Relaxed structures from a DFT study of an O vacancy holding one H in amorphous Ga-Zn oxide (Ga:Zn = 2:1)

They can include metastable forms and reference structures, such as a clean host or a free molecule. Learned potentials proposed many of the starting structures, and made any amorphous part.

A periodic cell (Ga48HO95Zn24, charge -1), relaxed in HSE06:
168
Lattice="12.6909 0 0 0 12.6909 0 0 0 12.6909" pbc="T T T"
Ga 10.469 2.034 0.12
Ga 10.429 11.571 0.079
O 11.578 0.476 0.155
O 3.885 2.335 0.175
O 8.192 9.802 0.246
O 3.269 6.368 0.339
O 5.39 9.22 0.264
Ga 7.725 0.597 0.475
Ga 5.609 2.824 0.501
O 7.335 7.233 0.609
Ga 8.933 8.161 0.62
Zn 1.075 10.538 0.555
Ga 7.564 5.429 0.655
Ga 2.237 2.753 0.836
O 1.116 4.225 0.869
O 3.588 11.985 0.888
O 2.602 9.215 0.97
O 8.911 1.841 1.08
Ga 4.155 10.266 1.103
O 12.362 8.939 1.353
O 11.557 5.85 1.534
O 11.339 2.734 1.632
O 10.07 10.793 1.722
O 1.553 1.383 1.886
Ga 0.19 7.212 1.939
Zn 5.937 8.078 1.878
O 7.179 12.179 1.855
Ga 12.307 4.228 1.995
Ga 3.234 5.762 2.046
Ga 8.176 10.592 2.073
O 0.576 11.598 2.216
O 6.086 2.997 2.32
O 9.689 8.089 2.287
Ga 2.853 0.133 2.382
O 3.321 3.949 2.414
O 8.067 5.325 2.4
Ga 12.57 0.64 2.5
O 1.819 6.774 2.693
Ga 11.104 9.236 2.675
Zn 9.737 2.051 2.848
O 4.605 6.88 2.812
O 4.353 1.067 2.884
Zn 3.016 8.436 2.891
O 7.144 9.238 2.876
O 4.393 9.891 2.897
O 10.774 0.454 3.038
Zn 5.945 0.014 3.207
Ga 4.481 2.852 3.325
Ga 7.3 3.972 3.306
Zn 9.085 6.643 3.517
O 12.604 4.325 3.745
O 12.018 7.63 3.701
O 2.528 11.945 3.946
Ga 0.933 10.869 3.966
O 8.654 10.956 3.972
O 8.523 2.829 4.075
O 1.665 9.178 4.087
O 11.593 10.394 4.071
Ga 10.292 11.758 4.126
O 0.353 1.189 4.262
Zn 5.115 6.182 4.537
O 9.969 5.312 4.594
Ga 7.795 9.407 4.599
Zn 4.028 10.86 4.582
O 6.508 4.811 4.707
Ga 12.628 2.873 4.791
Zn 11.677 5.925 5.031
O 8.582 7.831 5.022
Ga 0.68 7.948 4.987
O 5.545 12.211 5.025
O 4.917 2.766 5.055
Ga 9.371 3.844 5.424
O 10.894 2.739 5.549
Zn 1.544 0.428 5.667
O 3.691 5.44 5.717
O 0.816 6.249 5.654
O 0.813 11.269 5.827
O 10.444 12.321 5.892
Zn 4.737 1.138 6.04
O 1.187 3.292 6.036
O 6.662 9.823 6.014
O 3.681 9.77 6.128
Ga 6.294 3.585 6.154
Ga 2.022 4.97 6.159
O 5.553 7.204 6.156
Zn 11.787 10.362 6.297
Ga 10.908 1.25 6.614
O 0.249 8.771 6.628
Ga 5.158 8.893 6.641
O 9.849 9.726 6.584
Ga 6.382 11.574 6.569
O 3.087 0.632 6.695
Ga 9.43 7.916 6.659
O 8.162 3.995 6.779
O 10.938 6.896 6.826
O 6.445 1.879 6.953
Zn 1.95 10.115 7.041
O 8.004 12.269 7.001
O 12.656 1.145 7.224
H 5.314 4.29 7.27
Ga 4.738 5.932 7.275
Ga 9.55 11.326 7.446
Ga 7.868 1.245 7.878
Ga 0.927 2.953 7.918
O 9.713 1.504 8.002
O 2.05 4.541 7.97
Ga 12.158 7.731 7.982
O 5.278 11.682 7.986
O 8.383 7.403 8.113
O 11.466 11.292 8.123
Zn 8.113 5.201 8.296
O 3.44 6.82 8.271
O 5.342 8.8 8.526
Zn 3.068 0.51 8.582
O 11.983 3.472 8.599
O 6.173 5.958 8.642
Ga 0.05 12.563 8.562
O 1.969 9.21 8.746
O 1.639 11.762 8.859
O 0.333 6.51 9.035
Ga 6.751 7.686 8.977
O 1.905 1.971 9.087
Ga 2.075 5.94 9.173
O 9.092 11.009 9.248
O 11.09 8.448 9.344
Ga 3.579 8.495 9.275
Zn 11.682 5.14 9.441
Zn 10.928 2.129 9.481
O 7.401 0.82 9.613
O 9.725 5.471 9.662
Zn 10.864 10.322 9.746
Ga 5.024 11.326 9.735
O 7.484 3.995 9.909
Zn 9.492 7.494 9.921
O 12.02 0.621 10.082
O 4.773 3.158 10.086
Ga 1.885 10.489 10.233
O 4.236 0.27 10.254
Zn 5.794 1.596 10.361
Zn 2.852 3.022 10.369
Ga 5.796 4.699 10.357
O 3.766 10.157 10.368
Ga 8.064 11.977 10.352
O 7.504 8.188 10.571
O 2.153 4.867 10.73
O 3.092 7.455 10.723
Ga 9.019 4.166 10.827
O 6.536 10.992 10.795
O 10.063 2.669 11.147
O 11.909 4.972 11.451
Zn 4.277 6.049 11.458
O 1.109 9.327 11.493
Ga 0.371 0.617 11.574
O 11.232 10.48 11.611
O 1.52 11.874 11.71
Ga 6.783 9.407 11.774
O 1.607 1.949 11.871
Zn 3.262 0.435 11.964
Ga 0.948 5.266 12.024
Zn 11.988 8.688 11.96
O 8.879 12.368 12.008
O 10.236 7.592 12.071
O 6.363 1.391 12.317
Ga 2.271 7.965 12.296
O 9.163 4.985 12.483
Ga 10.782 5.88 12.542
O 6.348 4.361 12.573
O 0.676 6.993 12.649

A periodic cell (Ga48HO95Zn24, charge +1), relaxed in r2SCAN:
168
Lattice="12.6909 0 0 0 12.6909 0 0 0 12.6909" pbc="T T T"
Ga 10.481 1.976 0.133
Ga 10.352 11.509 0.118
O 11.555 0.392 0.204
O 3.386 6.314 0.28
O 5.356 9.207 0.254
O 8.197 9.86 0.316
Ga 7.683 0.67 0.506
Ga 5.506 3.003 0.466
Ga 7.587 5.469 0.586
O 7.3 7.266 0.56
Zn 0.917 10.391 0.569
Ga 8.916 8.19 0.657
O 1.133 4.159 0.777
Ga 2.299 2.735 0.869
O 2.55 9.179 0.918
O 3.59 11.987 0.893
O 8.889 1.921 1.06
Ga 4.089 10.235 1.1
O 12.329 8.932 1.313
O 11.572 5.806 1.546
O 11.393 2.636 1.637
O 10.057 10.786 1.793
O 1.589 1.393 1.926
Ga 12.346 4.158 1.89
Ga 0.213 7.214 1.863
Zn 5.913 8.108 1.9
O 7.154 12.244 1.883
Ga 3.266 5.742 2.014
Ga 8.144 10.641 2.133
O 5.997 3.273 2.221
O 0.573 11.57 2.224
O 8.066 5.336 2.328
O 9.651 8.078 2.324
Ga 2.871 0.132 2.41
O 3.263 3.91 2.391
Ga 12.541 0.617 2.45
O 1.836 6.749 2.633
Ga 11.095 9.214 2.677
O 4.381 1.157 2.791
Zn 9.711 2.033 2.847
O 4.624 6.865 2.767
Zn 2.958 8.408 2.926
O 7.097 9.275 2.907
O 4.324 9.845 2.897
O 10.738 0.444 3.025
Zn 5.944 0.077 3.262
Ga 7.274 4.043 3.33
Ga 4.481 2.923 3.359
O 0.013 4.215 3.643
Zn 9.001 6.665 3.557
O 12.021 7.602 3.635
O 8.485 2.841 4.031
Ga 0.919 10.859 3.98
O 8.602 11.007 4.018
O 2.552 11.93 3.968
O 11.566 10.365 4.112
Ga 10.277 11.754 4.123
O 1.625 9.147 4.157
O 0.333 1.073 4.25
O 9.992 5.336 4.531
Zn 5.181 6.259 4.494
Zn 11.795 5.757 4.554
Ga 7.748 9.454 4.639
Zn 4.064 10.848 4.591
Ga 12.648 2.775 4.736
O 6.65 4.988 4.744
O 5.155 2.864 5.013
Ga 0.568 7.943 5.036
O 8.502 7.851 5.066
O 5.508 12.295 5.061
Ga 9.403 3.836 5.334
O 10.908 2.711 5.482
O 3.591 5.437 5.481
Zn 1.614 0.399 5.618
O 0.668 6.205 5.628
O 0.814 11.246 5.859
O 10.408 12.33 5.905
O 1.202 3.228 5.968
Ga 1.947 4.952 6.025
Zn 4.806 1.334 6.083
O 6.647 9.874 6.086
O 5.509 7.178 6.181
O 3.728 9.806 6.17
Zn 11.723 10.37 6.313
Ga 6.316 3.939 6.368
O 3.136 0.742 6.643
Ga 10.912 1.264 6.615
O 12.686 8.689 6.648
O 9.709 9.773 6.648
Ga 6.312 11.633 6.616
Ga 5.178 8.859 6.685
O 8.348 4.101 6.799
Ga 9.227 8.005 6.752
Zn 1.979 10.148 7.016
O 7.902 12.433 7.032
Ga 4.643 5.714 7.078
O 12.676 1.141 7.226
O 6.348 2.2 7.228
O 10.573 6.809 7.183
Ga 9.452 11.435 7.427
O 2.08 4.528 7.845
Ga 1.016 2.906 7.876
Zn 9.117 5.452 7.899
Ga 7.837 1.42 7.964
O 9.722 1.521 8.02
O 5.185 11.758 8.036
Ga 12.02 7.673 8.061
O 11.439 11.283 8.107
O 3.515 6.735 8.213
O 8.16 7.28 8.19
Zn 3.121 0.45 8.515
Ga 0.07 12.509 8.515
O 12.075 3.438 8.61
O 5.361 8.759 8.59
O 1.969 9.14 8.646
O 1.677 11.725 8.819
H 4.965 3.143 8.941
O 0.374 6.515 9.033
O 2.068 1.992 9.068
Ga 2.116 5.881 9.09
Ga 6.685 7.638 9.234
Ga 3.571 8.43 9.2
O 9.047 11.065 9.232
Zn 11.011 2.073 9.45
Zn 11.853 5.082 9.495
O 11.115 8.466 9.537
O 7.373 0.861 9.677
O 9.902 5.541 9.703
Zn 10.812 10.408 9.738
O 7.795 3.736 9.766
Ga 4.98 11.267 9.759
O 4.943 3.202 9.916
O 12.048 0.545 10.059
O 5.829 6.19 10.111
Zn 9.452 7.562 10.06
Ga 1.83 10.385 10.16
O 4.181 0.238 10.312
Ga 6.299 4.449 10.376
O 3.711 10.108 10.367
Ga 8.048 12.011 10.374
Zn 5.735 1.395 10.507
Zn 2.697 2.902 10.608
O 2.147 4.797 10.647
O 7.636 8.379 10.621
Ga 9.251 4.13 10.747
O 3.135 7.404 10.676
O 6.49 11.064 10.853
O 10.223 2.623 11.146
O 1.056 9.182 11.363
O 11.922 4.947 11.486
Zn 4.528 6.326 11.516
Ga 0.293 0.468 11.608
Zn 11.918 8.626 11.636
O 11.175 10.475 11.611
O 1.4 11.681 11.706
Ga 6.795 9.5 11.843
Zn 3.059 0.133 11.897
O 1.646 1.702 11.94
Ga 0.995 5.242 11.975
O 8.834 12.404 12.049
O 10.209 7.576 12.107
Ga 2.266 7.941 12.225
O 6.256 4.535 12.311
O 6.301 1.534 12.387
O 9.154 4.956 12.415
O 3.816 2.849 12.517
Ga 10.783 5.871 12.567
O 0.727 6.938 12.642

A periodic cell (Ga48HO95Zn24, charge +1), relaxed in HSE06:
168
Lattice="12.6909 0 0 0 12.6909 0 0 0 12.6909" pbc="T T T"
Ga 10.482 1.974 0.122
Ga 10.348 11.518 0.105
O 11.543 0.394 0.177
O 3.382 6.314 0.282
O 5.363 9.217 0.255
O 8.195 9.857 0.319
Ga 7.681 0.664 0.497
Ga 5.509 3.001 0.469
Ga 7.589 5.472 0.593
O 7.307 7.265 0.571
Zn 0.927 10.391 0.569
Ga 8.915 8.194 0.661
O 1.129 4.147 0.77
Ga 2.3 2.732 0.875
O 2.555 9.181 0.915
O 3.592 11.979 0.898
O 8.896 1.898 1.049
Ga 4.091 10.231 1.103
O 12.335 8.937 1.315
O 11.588 5.806 1.542
O 11.373 2.655 1.616
O 10.056 10.796 1.78
O 1.594 1.382 1.925
Ga 12.346 4.153 1.881
Ga 0.217 7.221 1.859
Zn 5.914 8.116 1.906
O 7.164 12.249 1.883
Ga 3.267 5.746 2.012
Ga 8.15 10.647 2.129
O 5.997 3.265 2.224
O 0.586 11.563 2.24
O 8.054 5.336 2.334
O 9.655 8.088 2.325
Ga 2.881 0.128 2.411
O 3.268 3.916 2.388
Ga 12.57 0.598 2.489
O 1.836 6.749 2.623
Ga 11.098 9.222 2.668
O 4.383 1.155 2.791
Zn 9.725 2.035 2.826
O 4.623 6.86 2.773
Zn 2.959 8.402 2.93
O 7.105 9.285 2.905
O 4.329 9.836 2.893
O 10.767 0.45 3.037
Zn 5.956 0.094 3.263
Ga 7.274 4.035 3.329
Ga 4.477 2.921 3.354
O 0.003 4.193 3.633
Zn 9.007 6.666 3.561
O 12.025 7.605 3.627
O 8.5 2.846 4.016
Ga 0.935 10.845 3.986
O 8.618 11.003 4.01
O 2.562 11.922 3.964
O 11.57 10.365 4.102
Ga 10.288 11.754 4.12
O 1.627 9.135 4.169
O 0.361 1.084 4.262
O 9.997 5.335 4.535
Zn 11.804 5.75 4.518
Zn 5.165 6.238 4.504
Ga 7.759 9.456 4.629
Zn 4.079 10.842 4.588
Ga 12.644 2.774 4.748
O 6.636 4.965 4.741
O 5.125 2.865 5.012
Ga 0.556 7.939 5.036
O 8.502 7.858 5.068
O 5.523 12.288 5.058
Ga 9.404 3.835 5.329
O 10.904 2.702 5.481
O 3.578 5.435 5.501
Zn 1.629 0.387 5.627
O 0.665 6.203 5.611
O 0.823 11.235 5.856
O 10.412 12.325 5.901
O 1.186 3.238 5.979
Ga 1.935 4.955 6.033
Zn 4.81 1.328 6.079
O 6.649 9.866 6.07
O 5.492 7.168 6.185
O 3.746 9.796 6.164
Zn 11.727 10.37 6.316
Ga 6.316 3.932 6.369
Ga 10.907 1.258 6.613
O 12.675 8.679 6.647
Ga 6.322 11.619 6.609
O 3.143 0.74 6.657
Ga 5.19 8.851 6.686
O 9.71 9.768 6.654
O 8.35 4.112 6.787
Ga 9.215 8.008 6.756
Zn 2.001 10.138 7.005
O 7.91 12.421 7.019
Ga 4.633 5.71 7.087
O 12.664 1.14 7.233
O 6.371 2.188 7.197
O 10.555 6.817 7.196
Ga 9.456 11.429 7.421
O 2.058 4.535 7.847
Ga 7.837 1.399 7.95
Ga 0.997 2.917 7.881
Zn 9.105 5.458 7.905
O 9.716 1.514 8.01
O 5.213 11.734 8.032
Ga 12.003 7.672 8.06
O 11.434 11.287 8.105
O 3.514 6.722 8.238
O 8.149 7.287 8.191
Zn 3.092 0.465 8.528
Ga 0.06 12.509 8.518
O 12.062 3.44 8.615
O 5.358 8.74 8.585
O 1.983 9.149 8.643
O 1.663 11.729 8.833
H 4.947 3.185 8.955
O 0.362 6.517 9.023
O 2.057 2.014 9.069
Ga 2.099 5.882 9.088
Ga 6.682 7.636 9.243
Ga 3.572 8.427 9.202
O 9.043 11.076 9.223
Zn 11 2.069 9.448
Zn 11.845 5.084 9.503
O 11.107 8.467 9.537
O 7.365 0.854 9.662
O 9.894 5.543 9.711
Zn 10.795 10.404 9.73
O 7.795 3.748 9.791
Ga 4.982 11.273 9.752
O 4.95 3.216 9.926
O 12.057 0.555 10.057
O 5.832 6.191 10.121
Zn 9.45 7.556 10.066
Ga 1.84 10.384 10.157
O 4.186 0.238 10.307
Ga 6.302 4.455 10.393
O 3.716 10.115 10.354
Ga 8.04 12.01 10.364
Zn 5.736 1.405 10.501
Zn 2.669 2.913 10.619
O 7.628 8.376 10.628
O 2.135 4.813 10.65
O 3.141 7.426 10.688
Ga 9.25 4.139 10.76
O 6.492 11.059 10.843
O 10.227 2.639 11.145
O 1.059 9.189 11.36
O 11.922 4.965 11.493
Zn 4.517 6.333 11.513
Ga 0.294 0.465 11.606
Zn 11.913 8.641 11.625
O 11.165 10.481 11.603
O 1.401 11.683 11.708
Ga 6.798 9.507 11.845
Zn 3.061 0.128 11.898
O 1.649 1.695 11.946
Ga 0.992 5.25 11.985
O 8.821 12.394 12.038
O 10.208 7.578 12.119
Ga 2.262 7.948 12.228
O 6.261 4.535 12.324
O 6.307 1.54 12.385
O 9.155 4.968 12.423
O 3.818 2.836 12.534
Ga 10.783 5.878 12.575
O 0.73 6.944 12.643

A periodic cell (Ga48HO95Zn24, charge +1), relaxed in r2SCAN:
168
Lattice="12.6909 0 0 0 12.6909 0 0 0 12.6909" pbc="T T T"
Ga 10.451 1.997 0.147
Ga 10.348 11.51 0.108
O 11.549 0.414 0.237
O 8.235 9.916 0.28
Ga 5.515 3.177 0.404
O 3.044 6.084 0.362
O 5.366 9.282 0.371
Ga 7.645 0.724 0.513
Ga 7.469 5.646 0.512
O 7.318 7.454 0.593
Ga 8.996 8.269 0.647
Zn 0.948 10.377 0.616
O 1.065 4.126 0.833
Ga 2.23 2.709 0.86
O 2.583 9.165 0.986
O 3.563 12.028 0.971
O 8.86 1.958 1.075
Ga 4.086 10.286 1.173
O 12.338 8.992 1.363
O 11.505 5.832 1.538
O 11.344 2.653 1.671
O 10.06 10.821 1.798
Ga 12.273 4.19 1.922
Ga 0.159 7.248 1.882
O 7.133 12.263 1.877
O 1.542 1.418 1.981
Zn 5.894 8.18 1.974
Ga 3.14 5.717 2.148
Ga 8.156 10.68 2.128
O 6.009 3.251 2.211
O 8.026 5.463 2.258
O 9.675 8.16 2.329
O 0.583 11.599 2.264
Ga 2.812 0.158 2.483
Ga 12.484 0.623 2.462
O 3.217 3.928 2.585
O 1.737 6.771 2.747
Ga 11.098 9.308 2.71
O 4.531 6.925 2.764
Zn 9.667 2.054 2.861
Zn 2.936 8.428 2.945
O 7.102 9.343 2.946
O 10.682 0.465 3.045
O 4.336 1.138 2.97
O 4.327 9.879 2.964
Ga 7.29 4.127 3.224
Zn 5.929 0.033 3.266
Ga 4.534 2.942 3.357
Zn 9.003 6.754 3.514
O 12.637 4.26 3.677
O 11.986 7.663 3.684
O 8.46 2.936 4.016
Ga 0.899 10.889 4.031
O 8.586 11.092 4.035
O 2.521 11.962 4.048
O 1.623 9.185 4.177
O 11.555 10.443 4.155
Ga 10.258 11.827 4.218
O 0.239 1.086 4.277
O 9.963 5.401 4.475
Zn 5.105 6.348 4.497
O 6.508 4.984 4.635
Zn 11.761 5.824 4.595
Zn 4.008 10.829 4.642
Ga 12.581 2.8 4.736
Ga 7.742 9.546 4.675
Ga 0.587 7.963 5.044
O 5.198 2.751 5.056
O 8.541 7.946 5.055
O 5.491 12.281 5.098
Ga 9.374 3.922 5.317
O 3.545 5.475 5.497
O 10.866 2.791 5.555
Zn 1.43 0.407 5.709
O 0.653 6.228 5.668
Zn 4.455 1.18 5.758
O 0.799 11.229 5.922
O 1.16 3.215 5.962
Ga 1.899 4.926 5.996
O 10.365 12.453 5.973
O 6.651 9.938 6.149
Ga 6.196 3.935 6.203
O 5.481 7.186 6.225
O 3.693 9.77 6.197
Zn 11.741 10.402 6.385
O 9.761 9.914 6.61
O 2.969 0.778 6.708
Ga 10.889 1.363 6.711
Ga 9.369 8.133 6.684
O 0.109 8.735 6.703
Ga 5.176 8.899 6.722
Ga 6.316 11.717 6.703
O 8.345 4.336 6.76
Ga 4.573 5.73 7.098
O 10.711 6.89 7.074
Zn 1.967 10.074 7.103
O 7.87 12.579 7.146
O 12.669 1.144 7.271
Ga 9.443 11.546 7.483
O 6.432 2.537 7.563
O 2.127 4.466 7.811
Zn 9.363 5.576 7.786
Ga 1.028 2.862 7.888
H 6.967 5.79 8.12
Ga 12.121 7.684 8.084
O 5.098 11.751 8.056
O 9.76 1.543 8.165
O 8.399 7.524 8.163
O 11.43 11.326 8.166
Ga 7.887 1.556 8.252
O 3.583 6.649 8.407
Zn 3.139 0.442 8.574
O 12.099 3.453 8.616
O 5.401 8.755 8.609
Ga 0.082 12.52 8.59
O 2.1 9.036 8.742
O 1.672 11.663 8.835
Ga 6.143 3.859 8.973
O 6.493 5.841 8.969
O 0.392 6.455 9.04
O 2.02 1.957 9.136
Ga 2.097 5.779 9.06
Ga 6.842 7.752 9.105
O 9.043 11.05 9.264
Ga 3.691 8.358 9.405
O 11.192 8.449 9.55
Zn 11.069 2.134 9.566
Zn 11.842 5.047 9.588
O 7.79 3.357 9.656
O 9.855 5.494 9.677
O 7.208 0.715 9.757
Zn 10.815 10.382 9.765
Ga 5.015 11.299 9.815
O 12.072 0.571 10.126
O 4.855 3.306 10.117
Zn 9.513 7.539 10.08
Ga 1.896 10.351 10.189
O 4.185 0.241 10.371
O 3.761 10.125 10.437
Ga 8.014 11.934 10.446
Zn 2.892 2.92 10.542
Zn 5.662 1.555 10.573
Ga 9.043 4.11 10.686
O 2.26 4.875 10.711
O 7.59 8.203 10.685
O 6.506 10.92 10.868
O 3.67 7.392 10.986
O 10.199 2.725 11.193
O 1.198 9.102 11.366
O 12.002 4.995 11.529
Zn 4.27 5.586 11.648
O 11.203 10.441 11.639
Ga 0.319 0.463 11.67
Zn 12.034 8.586 11.669
O 1.39 11.642 11.754
Zn 3.061 0.094 11.934
Ga 6.78 9.368 11.913
O 1.703 1.669 11.968
Ga 1.096 5.314 12.103
O 10.238 7.577 12.096
O 8.834 12.448 12.071
O 9.014 5.035 12.315
Ga 2.408 7.891 12.295
O 6.269 1.633 12.442
O 5.984 4.863 12.445
Ga 10.728 5.827 12.533
O 3.766 3.027 12.616
O 0.689 7.032 12.669

A periodic cell (Ga48HO95Zn24, charge +1), relaxed in HSE06:
168
Lattice="12.6909 0 0 0 12.6909 0 0 0 12.6909" pbc="T T T"
Ga 10.464 1.992 0.141
Ga 10.339 11.512 0.099
O 11.532 0.404 0.206
O 8.229 9.908 0.284
Ga 5.503 3.17 0.417
O 3.041 6.091 0.366
O 5.371 9.297 0.368
Ga 7.65 0.723 0.51
Ga 7.475 5.639 0.526
O 7.32 7.442 0.603
Zn 0.954 10.38 0.626
Ga 8.987 8.265 0.652
Ga 2.2 2.671 0.813
O 1.076 4.115 0.826
O 2.587 9.172 0.978
O 3.565 12.029 0.975
O 8.878 1.938 1.066
Ga 4.087 10.289 1.172
O 12.338 8.995 1.36
O 11.527 5.825 1.537
O 11.352 2.654 1.655
O 10.054 10.825 1.787
Ga 12.287 4.18 1.913
Ga 0.163 7.255 1.875
O 7.146 12.273 1.881
O 1.549 1.404 1.976
Zn 5.894 8.193 1.971
Ga 8.157 10.685 2.125
O 6.013 3.239 2.219
Ga 3.144 5.728 2.152
O 8.021 5.454 2.268
O 9.678 8.164 2.327
O 0.578 11.591 2.28
Ga 2.833 0.166 2.489
Ga 12.509 0.612 2.5
O 3.244 3.962 2.617
O 1.737 6.778 2.735
Ga 11.097 9.313 2.7
Zn 9.682 2.052 2.847
O 4.529 6.937 2.771
Zn 2.937 8.43 2.945
O 7.107 9.353 2.943
O 4.341 1.148 2.988
O 4.328 9.882 2.955
O 10.709 0.468 3.061
Ga 7.291 4.117 3.229
Zn 5.945 0.06 3.271
Ga 4.538 2.956 3.371
Zn 9.007 6.754 3.52
O 12.633 4.241 3.668
O 11.99 7.668 3.673
O 8.477 2.939 4.007
Ga 0.911 10.881 4.035
O 8.596 11.089 4.031
O 2.526 11.957 4.04
O 11.552 10.438 4.149
O 1.623 9.178 4.186
Ga 10.263 11.822 4.215
O 0.266 1.102 4.288
O 9.967 5.401 4.48
Zn 5.092 6.33 4.502
O 6.495 4.967 4.629
Zn 11.77 5.819 4.551
Zn 4.017 10.828 4.637
Ga 7.75 9.547 4.667
Ga 12.581 2.804 4.751
Ga 0.575 7.961 5.041
O 5.194 2.75 5.07
O 8.536 7.951 5.057
O 5.503 12.277 5.098
Ga 9.378 3.924 5.315
O 3.528 5.479 5.512
O 10.865 2.785 5.555
Zn 1.432 0.398 5.726
O 0.646 6.228 5.65
Zn 4.46 1.168 5.755
O 0.803 11.22 5.918
O 1.147 3.229 5.978
Ga 1.885 4.936 6.006
O 10.363 12.451 5.967
O 6.653 9.931 6.135
Ga 6.191 3.94 6.21
O 5.465 7.184 6.226
O 3.709 9.767 6.192
Zn 11.741 10.393 6.38
O 9.755 9.91 6.61
O 2.976 0.772 6.713
Ga 10.886 1.357 6.707
O 8.344 4.342 6.745
Ga 9.355 8.134 6.687
O 0.098 8.723 6.701
Ga 5.185 8.895 6.722
Ga 6.324 11.702 6.695
Ga 4.552 5.735 7.098
O 10.688 6.896 7.088
Zn 1.981 10.057 7.089
O 7.873 12.571 7.134
O 12.66 1.142 7.275
Ga 9.446 11.541 7.473
O 6.457 2.555 7.579
O 2.107 4.484 7.816
Zn 9.329 5.583 7.803
Ga 1.016 2.878 7.897
H 6.86 5.804 8.069
Ga 12.099 7.68 8.08
O 5.126 11.731 8.052
Ga 7.885 1.533 8.234
O 9.754 1.542 8.153
O 8.387 7.53 8.165
O 11.425 11.321 8.156
O 3.576 6.647 8.421
Zn 3.113 0.456 8.584
O 12.091 3.452 8.627
O 5.403 8.737 8.605
Ga 0.071 12.511 8.581
O 2.114 9.043 8.738
O 1.66 11.668 8.849
Ga 6.173 3.856 8.996
O 6.483 5.839 8.962
O 0.38 6.459 9.028
O 2.024 1.985 9.133
Ga 2.083 5.791 9.064
Ga 6.841 7.744 9.114
O 9.04 11.066 9.253
Ga 3.695 8.36 9.405
O 11.181 8.449 9.548
Zn 11.059 2.123 9.563
Zn 11.842 5.048 9.599
O 7.214 0.718 9.749
O 7.799 3.368 9.697
O 9.854 5.497 9.688
Zn 10.798 10.378 9.755
Ga 5.015 11.3 9.806
O 12.074 0.566 10.113
O 4.873 3.296 10.114
Zn 9.511 7.53 10.089
Ga 1.902 10.345 10.183
O 4.188 0.235 10.367
O 3.764 10.128 10.425
Ga 8.009 11.936 10.436
Zn 2.915 2.957 10.517
Zn 5.669 1.546 10.583
Ga 9.058 4.116 10.706
O 2.248 4.892 10.71
O 7.577 8.197 10.694
O 6.509 10.916 10.851
O 3.676 7.412 10.996
O 10.218 2.737 11.199
O 1.199 9.098 11.353
O 12.007 5.01 11.539
O 11.188 10.444 11.63
Ga 0.306 0.438 11.659
Zn 4.304 5.644 11.681
Zn 12.028 8.6 11.661
O 1.386 11.63 11.755
Zn 3.054 0.086 11.928
Ga 6.78 9.38 11.91
O 1.685 1.644 11.954
Ga 1.102 5.319 12.111
O 10.235 7.576 12.109
O 8.817 12.434 12.065
O 9.022 5.042 12.33
Ga 2.4 7.9 12.292
O 6.279 1.64 12.451
O 5.98 4.861 12.474
Ga 10.734 5.834 12.543
O 3.762 2.988 12.63
O 0.695 7.036 12.669
